Relaxed point defects in Ru7B3 (P63mc)

Each is one defect in a periodic cell, named by the atoms that it adds and removes. Nearby atoms may have rearranged, and its site needn't be the most stable one. Unless it was free, the lattice is the bulk crystal's, which may come from another functional.

Cu in place of one Ru atom (B18CuRu41), relaxed in r2SCAN:
60
Lattice="7.4603 0 -4.7026 -3.7302 6.4608 -4.7026 3.7302 6.4608 4.7026" pbc="T T T"
Ru 3.737 4.882 -6.226
Ru 2.363 7.248 -6.23
Ru 5.103 7.242 -6.225
B 1.613 5.23 -5.821
B 5.869 5.224 -5.751
B 3.734 8.907 -5.83
Ru 2.351 2.962 -4.694
Ru 5.133 2.967 -4.706
Ru 0 4.307 -4.683
Ru -0.01 7.016 -4.694
Ru 6.08 9.404 -4.698
Ru 3.73 10.768 -4.696
Cu 7.46 4.307 -4.598
Ru 7.464 1.548 -3.874
Ru -2.359 5.667 -3.879
Ru 2.357 5.67 -3.879
Ru 5.07 5.684 -3.874
Ru 3.729 8.038 -3.883
Ru 6.095 12.132 -3.883
B 5.348 1.242 -3.466
B 3.746 4.009 -3.462
B -1.615 7.7 -3.462
B 1.611 7.683 -3.475
B 5.862 7.669 -3.466
B 7.462 10.475 -3.475
Ru 3.722 2.142 -2.332
Ru -1.366 3.516 -2.33
Ru 1.368 3.52 -2.33
Ru 6.061 3.5 -2.337
Ru 8.859 3.499 -2.337
Ru -0.002 5.886 -2.33
Ru 7.461 5.923 -2.337
Ru 0.014 8.613 -2.332
Ru 7.455 8.627 -2.332
Ru 2.337 9.967 -2.349
Ru 5.12 9.963 -2.349
Ru 3.733 12.375 -2.349
Ru 1.364 0.795 -1.524
Ru 3.72 4.881 -1.522
Ru 2.36 7.245 -1.524
Ru 5.095 7.251 -1.528
Ru 9.828 7.259 -1.522
Ru 0.002 11.345 -1.528
B 5.847 5.234 -1.128
B 9.07 5.241 -1.128
B 3.723 8.909 -1.119
B 2.124 11.704 -1.119
B 0.002 2.471 -1.049
B 1.59 5.227 -1.049
Ru 2.324 2.961 -0.003
Ru 5.104 2.954 0.005
Ru 0.003 6.993 -0.003
Ru 7.466 7.025 0.005
Ru 1.39 9.405 0.008
Ru 2.388 5.689 0.829
Ru 5.097 5.673 0.82
Ru 3.732 8.045 0.823
B 3.711 4.011 1.237
B 1.599 7.673 1.241
B 5.848 7.685 1.228

Cu in place of one B atom (B17CuRu42), relaxed in r2SCAN:
60
Lattice="7.4603 0 -4.7026 -3.7302 6.4608 -4.7026 3.7302 6.4608 4.7026" pbc="T T T"
Ru 3.738 4.89 -6.213
Ru 2.391 7.221 -6.21
Ru 5.107 7.245 -6.219
B 1.61 5.228 -5.791
B 5.847 5.239 -5.806
B 3.722 8.908 -5.795
Ru 5.098 2.918 -4.738
Ru 2.327 2.977 -4.697
Ru -0.006 4.338 -4.68
Ru 7.435 4.307 -4.679
Ru 0.004 7.025 -4.697
Ru 6.118 9.375 -4.689
Ru 3.902 10.671 -4.557
Ru 7.46 1.565 -3.881
Ru -2.364 5.678 -3.885
Ru 2.368 5.676 -3.857
Ru 6.119 12.127 -3.862
Ru 5.133 5.641 -3.831
Ru 3.745 8.028 -3.847
B 3.756 4.009 -3.474
B 5.882 7.632 -3.455
B -1.612 7.691 -3.457
B 1.614 7.702 -3.482
B 5.317 1.21 -3.414
B 7.489 10.469 -3.443
Ru 6.123 3.344 -2.465
Ru 7.616 5.944 -2.464
Ru -1.399 3.512 -2.355
Ru -0.02 5.916 -2.368
Ru 0.006 8.627 -2.351
Ru 2.339 9.98 -2.362
Ru 5.139 9.989 -2.355
Ru 3.699 2.172 -2.326
Ru 1.354 3.511 -2.339
Ru 8.852 3.502 -2.309
Ru 7.451 8.617 -2.329
Ru 3.746 12.383 -2.349
Ru 2.346 7.273 -1.551
Ru 1.378 0.821 -1.487
Ru 3.564 4.828 -1.546
Ru 9.848 7.247 -1.526
Ru 5.059 7.424 -1.527
Ru -0.004 11.319 -1.483
B -0.013 2.457 -1.108
Cu 5.861 5.228 -1.075
B 1.566 5.284 -1.102
B 9.059 5.253 -1.095
B 3.684 8.941 -1.082
B 2.122 11.717 -1.138
Ru 2.337 2.975 -0.002
Ru 5.153 2.958 -0.03
Ru 0.034 7.026 -0.046
Ru 7.479 6.996 -0.024
Ru 1.399 9.411 -0.004
Ru 2.364 5.682 0.841
Ru 3.732 8.07 0.866
Ru 5.033 5.733 1.055
B 3.747 4.023 1.202
B 5.864 7.693 1.207
B 1.611 7.702 1.255

Pd in place of one Ru atom (B18PdRu41), relaxed in r2SCAN:
60
Lattice="7.4603 0 -4.7026 -3.7302 6.4608 -4.7026 3.7302 6.4608 4.7026" pbc="T T T"
Ru 3.723 4.884 -6.228
Ru 2.364 7.246 -6.226
Ru 5.094 7.25 -6.225
B 1.604 5.233 -5.809
B 5.837 5.241 -5.796
B 3.727 8.914 -5.827
Ru 5.085 2.939 -4.701
Ru 2.348 2.956 -4.693
Ru 0 4.307 -4.671
Pd 7.46 4.307 -4.652
Ru -0.004 7.016 -4.693
Ru 1.375 9.409 -4.695
Ru 6.085 9.408 -4.695
Ru 3.73 10.768 -4.696
Ru 7.464 1.531 -3.883
Ru -2.362 5.668 -3.874
Ru 2.359 5.673 -3.874
Ru 5.055 5.692 -3.883
Ru 3.729 8.038 -3.882
Ru 6.095 12.132 -3.882
B 5.35 1.231 -3.46
B 3.737 4.011 -3.452
B -1.612 7.692 -3.452
B 1.612 7.684 -3.466
B 5.851 7.673 -3.46
B 7.46 10.476 -3.466
Ru 3.727 2.138 -2.322
Ru -1.385 3.506 -2.338
Ru 1.386 3.509 -2.338
Ru 6.05 3.494 -2.332
Ru 8.869 3.493 -2.332
Ru -0.002 5.907 -2.338
Ru 7.461 5.935 -2.332
Ru 0.015 8.62 -2.322
Ru 7.448 8.625 -2.322
Ru 2.344 9.97 -2.347
Ru 5.115 9.967 -2.347
Ru 3.732 12.368 -2.347
Ru 1.369 0.783 -1.525
Ru 3.732 4.885 -1.522
Ru 9.825 7.247 -1.522
Ru 2.368 7.255 -1.525
Ru 5.093 7.251 -1.523
Ru 0.003 11.346 -1.523
B 0.003 2.434 -1.093
B 1.62 5.246 -1.093
B 5.856 5.237 -1.124
B 9.068 5.232 -1.124
B 3.73 8.916 -1.106
B 2.127 11.694 -1.106
Ru 2.373 2.934 0.001
Ru 0.003 7.049 0.001
Ru 7.461 7.027 0.008
Ru 1.386 9.41 0.009
Ru 2.402 5.698 0.82
Ru 5.097 5.673 0.821
Ru 3.733 8.042 0.828
B 3.72 4.018 1.243
B 5.848 7.683 1.237
B 1.605 7.679 1.251

Pd in place of one B atom (B17PdRu42), relaxed in r2SCAN:
60
Lattice="7.4603 0 -4.7026 -3.7302 6.4608 -4.7026 3.7302 6.4608 4.7026" pbc="T T T"
Ru 3.75 4.889 -6.208
Ru 2.418 7.187 -6.202
Ru 5.112 7.25 -6.213
B 1.609 5.226 -5.779
B 5.856 5.244 -5.794
B 3.698 8.911 -5.795
Ru 5.083 2.913 -4.787
Ru 2.338 2.992 -4.686
Ru -0.006 4.343 -4.683
Ru 7.44 4.304 -4.66
Ru 0.003 7.024 -4.706
Ru 1.415 9.358 -4.746
Ru 6.135 9.355 -4.689
Ru 3.962 10.632 -4.493
Ru 7.475 1.554 -3.88
Ru -2.359 5.673 -3.894
Ru 6.127 12.124 -3.872
Ru 5.145 5.641 -3.843
Ru 2.376 5.666 -3.849
Ru 3.76 8.027 -3.828
B 3.798 4.003 -3.47
B -1.613 7.679 -3.457
B 1.614 7.683 -3.477
B 7.497 10.483 -3.459
B 5.306 1.199 -3.37
B 5.909 7.609 -3.446
Ru 6.064 3.223 -2.502
Ru 7.675 6.054 -2.503
Ru -1.392 3.524 -2.369
Ru -0.031 5.914 -2.385
Ru -0.011 8.636 -2.359
Ru 2.329 9.985 -2.385
Ru 3.753 12.379 -2.359
Ru 3.632 2.168 -2.312
Ru 1.322 3.517 -2.336
Ru 8.837 3.505 -2.297
Ru 7.45 8.664 -2.325
Ru 5.151 9.997 -2.347
Ru 3.489 4.792 -1.555
Ru 2.347 7.271 -1.571
Ru 1.374 0.833 -1.461
Ru 9.88 7.247 -1.525
Ru 5.063 7.504 -1.518
Ru -0.013 11.299 -1.46
B 2.115 11.723 -1.16
B -0.026 2.472 -1.087
Pd 5.89 5.202 -1.106
B 1.533 5.303 -1.087
B 9.033 5.27 -1.104
B 3.648 8.954 -1.08
Ru 0.054 7.043 -0.093
Ru 2.331 2.975 -0.008
Ru 7.514 7.034 -0.026
Ru 1.405 9.401 -0.01
Ru 2.375 5.663 0.855
Ru 3.729 8.085 0.875
Ru 4.997 5.763 1.115
B 3.762 4.017 1.186
B 5.854 7.694 1.184
B 1.618 7.71 1.267

P in place of one Ru atom (B18PRu41), relaxed in r2SCAN:
60
Lattice="7.4603 0 -4.7026 -3.7302 6.4608 -4.7026 3.7302 6.4608 4.7026" pbc="T T T"
Ru 3.726 4.804 -6.259
Ru 2.381 7.215 -6.191
Ru 5.112 7.156 -6.209
B 5.816 5.212 -5.852
B 1.624 5.186 -5.827
B 3.758 8.91 -5.777
Ru 5.802 9.566 -5.175
Ru 2.358 2.948 -4.703
Ru 5.122 2.943 -4.683
Ru 0.016 4.275 -4.67
Ru 7.432 4.368 -4.731
Ru 0.01 6.988 -4.686
Ru 7.411 7.071 -4.693
Ru 1.385 9.416 -4.673
Ru 2.362 5.653 -3.871
Ru 3.726 8.014 -3.878
Ru 6.101 12.14 -3.873
Ru 7.467 1.541 -3.837
Ru -2.363 5.625 -3.807
Ru 5.112 5.662 -3.842
B -1.58 7.608 -3.45
B 5.849 7.81 -3.512
B 7.33 10.393 -3.541
B 5.347 1.235 -3.427
B 3.734 4.004 -3.444
B 1.609 7.674 -3.445
P 8.541 3.702 -2.628
Ru 5.191 9.908 -2.444
Ru 3.767 2.149 -2.305
Ru -1.378 3.465 -2.339
Ru 1.414 3.492 -2.31
Ru 6.15 3.494 -2.314
Ru 0.028 5.916 -2.327
Ru 7.508 5.862 -2.327
Ru 0.005 8.61 -2.348
Ru 7.523 8.577 -2.309
Ru 2.366 9.958 -2.333
Ru 3.748 12.369 -2.334
Ru 5.113 7.249 -1.559
Ru 1.41 0.799 -1.474
Ru 3.742 4.88 -1.511
Ru 2.387 7.248 -1.523
Ru 9.859 7.234 -1.47
Ru 0.104 11.386 -1.495
B 0.031 2.446 -1.072
B 1.634 5.24 -1.102
B 9.085 5.2 -1.078
B 5.831 5.263 -1.102
B 3.772 8.91 -1.13
B 2.167 11.693 -1.059
Ru 7.462 7.026 0.034
Ru 1.35 9.434 0.008
Ru 7.344 4.372 0.099
Ru 2.27 2.997 0.208
Ru 3.728 8.048 0.822
Ru 2.388 5.687 0.851
Ru 5.077 5.729 0.864
B 3.799 4.025 1.28
B 1.623 7.677 1.263
B 5.854 7.731 1.296

P in place of one B atom (B17PRu42), relaxed in r2SCAN:
60
Lattice="7.4603 0 -4.7026 -3.7302 6.4608 -4.7026 3.7302 6.4608 4.7026" pbc="T T T"
Ru 3.734 4.887 -6.225
Ru 2.367 7.24 -6.217
Ru 5.112 7.243 -6.231
B 1.61 5.221 -5.82
B 5.863 5.231 -5.817
B 3.754 8.886 -5.843
Ru 5.111 2.943 -4.714
Ru -0.001 4.315 -4.671
Ru 7.459 4.304 -4.678
Ru -0.003 7.012 -4.696
Ru 1.379 9.41 -4.665
Ru 6.102 9.398 -4.697
Ru 3.824 10.709 -4.652
Ru 7.467 1.576 -3.878
Ru -2.363 5.677 -3.86
Ru 2.359 5.675 -3.893
Ru 5.1 5.665 -3.902
Ru 3.725 8.036 -3.887
Ru 6.099 12.131 -3.87
B 5.34 1.22 -3.453
B 3.72 3.999 -3.497
B -1.608 7.694 -3.468
B 1.611 7.68 -3.479
B 5.863 7.678 -3.483
B 7.468 10.48 -3.468
Ru 6.064 3.412 -2.378
Ru 0.001 5.908 -2.352
Ru 7.535 5.969 -2.375
Ru 5.113 9.971 -2.355
Ru 3.707 2.132 -2.327
Ru -1.386 3.505 -2.341
Ru 1.369 3.508 -2.341
Ru 8.883 3.493 -2.344
Ru 0.012 8.604 -2.331
Ru 7.467 8.65 -2.328
Ru 2.345 9.968 -2.328
Ru 3.735 12.363 -2.324
Ru 3.653 4.87 -1.587
Ru 2.364 7.251 -1.551
Ru 5.059 7.315 -1.577
Ru 1.364 0.793 -1.493
Ru 9.832 7.252 -1.505
Ru 0.012 11.34 -1.487
B 0 2.459 -1.098
P 5.853 5.231 -1.091
B 9.095 5.234 -1.12
B 1.582 5.252 -1.088
B 3.703 8.926 -1.084
B 2.129 11.702 -1.1
Ru 2.35 2.965 0.002
Ru 0.015 7.023 -0.013
Ru 7.458 7.02 0.044
Ru 1.393 9.413 0.013
Ru 6.055 9.411 0.004
Ru 2.352 5.684 0.835
Ru 3.71 8.048 0.844
Ru 5.02 5.718 0.922
B 3.705 4.008 1.275
B 1.603 7.694 1.262
B 5.834 7.71 1.259

Ga in place of one Ru atom (B18GaRu41), relaxed in r2SCAN:
60
Lattice="7.4603 0 -4.7026 -3.7302 6.4608 -4.7026 3.7302 6.4608 4.7026" pbc="T T T"
Ru 3.741 4.84 -6.226
Ru 2.398 7.215 -6.21
Ru 5.12 7.217 -6.209
B 1.613 5.22 -5.804
B 5.844 5.24 -5.836
B 3.712 8.906 -5.736
Ru 5.948 9.492 -4.862
Ru 5.14 2.947 -4.681
Ru 2.346 2.963 -4.7
Ru 0 4.296 -4.682
Ru 7.437 4.346 -4.693
Ru 0.018 7.005 -4.683
Ru 7.45 7.039 -4.689
Ru 1.395 9.393 -4.672
Ru 7.462 1.546 -3.866
Ru 2.381 5.669 -3.87
Ru 3.737 8.015 -3.859
Ru 6.115 12.14 -3.862
Ru -2.359 5.647 -3.834
Ru 5.151 5.656 -3.832
B 3.736 4.018 -3.478
B -1.6 7.648 -3.489
B 5.85 7.762 -3.497
B 7.394 10.431 -3.487
B 5.341 1.236 -3.415
B 1.584 7.688 -3.386
Ga 8.776 3.554 -2.52
Ru -0.052 8.649 -2.361
Ru 5.145 9.952 -2.367
Ru 3.742 2.17 -2.331
Ru -1.381 3.494 -2.344
Ru 1.391 3.511 -2.344
Ru 6.104 3.471 -2.326
Ru 0.023 5.921 -2.335
Ru 7.511 5.914 -2.336
Ru 7.483 8.593 -2.305
Ru 2.344 9.964 -2.337
Ru 3.731 12.37 -2.332
Ru 1.382 0.795 -1.528
Ru 3.753 4.875 -1.52
Ru 2.414 7.225 -1.52
Ru 9.861 7.249 -1.501
Ru 5.131 7.253 -1.524
Ru 0.039 11.362 -1.516
B 0.024 2.464 -1.07
B 1.618 5.228 -1.096
B 5.858 5.243 -1.135
B 3.74 8.913 -1.127
B 2.127 11.701 -1.094
B 9.065 5.256 -1.034
Ru 2.348 2.953 0.011
Ru 7.478 7.014 0.028
Ru 1.364 9.432 0.009
Ru 7.386 4.349 0.064
Ru 2.382 5.703 0.816
Ru 5.094 5.693 0.847
Ru 3.728 8.047 0.816
B 3.755 4.029 1.22
B 5.857 7.707 1.246
B 1.611 7.699 1.268

Ga in place of one B atom (B17GaRu42), relaxed in r2SCAN:
60
Lattice="7.4603 0 -4.7026 -3.7302 6.4608 -4.7026 3.7302 6.4608 4.7026" pbc="T T T"
Ru 3.741 4.892 -6.212
Ru 2.391 7.22 -6.203
Ru 5.116 7.241 -6.222
B 1.61 5.223 -5.797
B 5.853 5.237 -5.808
B 3.744 8.897 -5.81
Ru 5.091 2.923 -4.745
Ru 2.33 2.975 -4.697
Ru -0.004 4.336 -4.677
Ru 7.429 4.305 -4.678
Ru 0.002 7.02 -4.699
Ru 1.415 9.42 -4.708
Ru 6.13 9.368 -4.694
Ru 3.916 10.663 -4.58
Ru 7.475 1.559 -3.89
Ru -2.362 5.674 -3.876
Ru 2.369 5.671 -3.87
Ru 3.74 8.024 -3.86
Ru 6.116 12.13 -3.86
Ru 5.129 5.641 -3.838
B 3.751 4.006 -3.469
B -1.608 7.688 -3.462
B 1.616 7.691 -3.493
B 5.328 1.218 -3.416
B 5.881 7.639 -3.448
B 7.486 10.474 -3.446
Ru 6.111 3.317 -2.469
Ru 7.633 5.979 -2.469
Ru -1.4 3.51 -2.355
Ru -0.019 5.911 -2.37
Ru 0.011 8.62 -2.354
Ru 2.344 9.982 -2.353
Ru 5.133 9.987 -2.357
Ru 3.698 2.163 -2.323
Ru 1.353 3.513 -2.342
Ru 8.875 3.494 -2.32
Ru 7.452 8.635 -2.324
Ru 3.747 12.379 -2.34
Ru 2.349 7.268 -1.565
Ru 1.378 0.81 -1.479
Ru 3.548 4.849 -1.539
Ru 9.854 7.245 -1.514
Ru 5.033 7.426 -1.524
Ru 0.005 11.318 -1.483
B -0.007 2.461 -1.106
Ga 5.863 5.228 -1.104
B 9.078 5.244 -1.106
B 1.544 5.291 -1.082
B 3.662 8.949 -1.071
B 2.127 11.715 -1.129
Ru 0.029 7.04 -0.056
Ru 2.339 2.972 -0.003
Ru 7.475 7.005 0.003
Ru 1.392 9.405 -0.003
Ru 2.368 5.686 0.838
Ru 3.722 8.077 0.87
Ru 5.016 5.747 1.033
B 3.733 4.019 1.221
B 5.857 7.709 1.227
B 1.608 7.702 1.27

Fe in place of one Ru atom (B18FeRu41, net moment 3.9 μB), relaxed in r2SCAN:
60
Lattice="7.4603 0 -4.7026 -3.7302 6.4608 -4.7026 3.7302 6.4608 4.7026" pbc="T T T"
Ru 3.733 4.862 -6.228
Ru 2.387 7.235 -6.212
Ru 5.107 7.233 -6.21
B 1.607 5.234 -5.808
B 5.847 5.228 -5.824
B 3.768 8.913 -5.806
Ru 6.023 9.448 -4.761
Ru 5.126 2.948 -4.684
Ru 2.336 2.958 -4.699
Ru -0.003 4.304 -4.68
Ru 7.446 4.322 -4.68
Ru 0.002 7.013 -4.683
Ru 7.456 7.02 -4.692
Ru 1.39 9.41 -4.685
Ru 7.463 1.58 -3.853
Ru -2.364 5.668 -3.853
Ru 2.372 5.676 -3.873
Ru 3.736 8.037 -3.879
Ru 6.098 12.134 -3.877
Ru 5.134 5.658 -3.846
B 3.725 4.018 -3.475
B -1.613 7.689 -3.463
B 5.844 7.719 -3.479
B 7.434 10.452 -3.467
B 5.332 1.224 -3.432
B 1.592 7.698 -3.422
Fe 8.828 3.522 -2.44
Ru 5.121 9.964 -2.353
Ru 3.732 2.175 -2.333
Ru -1.395 3.495 -2.344
Ru 1.381 3.509 -2.346
Ru 6.097 3.483 -2.341
Ru 0.005 5.917 -2.34
Ru 7.493 5.9 -2.347
Ru -0.042 8.643 -2.341
Ru 7.456 8.591 -2.317
Ru 2.343 9.969 -2.342
Ru 3.728 12.373 -2.338
Ru 1.368 0.794 -1.531
Ru 3.733 4.882 -1.52
Ru 2.382 7.232 -1.527
Ru 5.105 7.248 -1.52
Ru 9.839 7.247 -1.505
Ru 0.017 11.354 -1.513
B 0.005 2.457 -1.089
B 1.605 5.229 -1.099
B 5.857 5.233 -1.121
B 9.085 5.203 -1.096
B 3.727 8.911 -1.114
B 2.127 11.706 -1.1
Ru 2.343 2.951 -0.009
Ru 7.43 4.32 0.025
Ru 7.468 7.007 0.01
Ru 1.375 9.423 0.004
Ru 2.358 5.669 0.84
Ru 5.088 5.675 0.837
Ru 3.722 8.035 0.821
B 3.72 4.013 1.238
B 5.855 7.69 1.24
B 1.605 7.691 1.26

Fe in place of one B atom (B17FeRu42, net moment 3.1 μB), relaxed in r2SCAN:
60
Lattice="7.4603 0 -4.7026 -3.7302 6.4608 -4.7026 3.7302 6.4608 4.7026" pbc="T T T"
Ru 3.736 4.89 -6.219
Ru 2.374 7.229 -6.219
Ru 5.107 7.248 -6.224
B 1.611 5.222 -5.81
B 5.849 5.241 -5.815
B 3.716 8.901 -5.81
Ru 5.098 2.923 -4.74
Ru 2.323 2.957 -4.691
Ru -0.001 4.336 -4.679
Ru 7.436 4.307 -4.687
Ru 0 7.02 -4.703
Ru 6.117 9.376 -4.691
Ru 3.898 10.663 -4.546
Ru 7.458 1.567 -3.882
Ru -2.363 5.676 -3.874
Ru 2.355 5.673 -3.872
Ru 3.735 8.028 -3.857
Ru 6.109 12.125 -3.855
Ru 5.12 5.648 -3.847
B 3.735 4 -3.49
B 5.88 7.649 -3.462
B -1.616 7.698 -3.469
B 1.607 7.695 -3.485
B 7.483 10.471 -3.453
B 5.32 1.205 -3.435
Ru 6.082 3.352 -2.448
Ru -1.393 3.51 -2.352
Ru -0.013 5.917 -2.368
Ru 7.59 5.972 -2.447
Ru -0.003 8.624 -2.351
Ru 2.338 9.972 -2.356
Ru 3.693 2.149 -2.332
Ru 1.356 3.511 -2.342
Ru 8.841 3.509 -2.309
Ru 7.469 8.628 -2.33
Ru 5.139 9.969 -2.345
Ru 3.737 12.371 -2.345
Ru 3.61 4.856 -1.586
Ru 2.345 7.268 -1.56
Ru 5.047 7.358 -1.561
Ru 1.369 0.814 -1.479
Ru 9.835 7.249 -1.516
Ru -0.01 11.32 -1.473
B -0.011 2.461 -1.102
Fe 5.891 5.206 -1.051
B 1.571 5.267 -1.099
B 9.055 5.256 -1.095
B 3.692 8.936 -1.08
B 2.117 11.707 -1.127
Ru 2.334 2.982 0.001
Ru 5.137 2.971 -0.017
Ru 0.031 7.024 -0.044
Ru 7.456 6.989 -0.012
Ru 1.402 9.412 -0.001
Ru 2.361 5.68 0.829
Ru 3.725 8.055 0.852
Ru 5.02 5.727 1.032
B 3.722 4.016 1.232
B 1.615 7.703 1.248
B 5.848 7.698 1.232
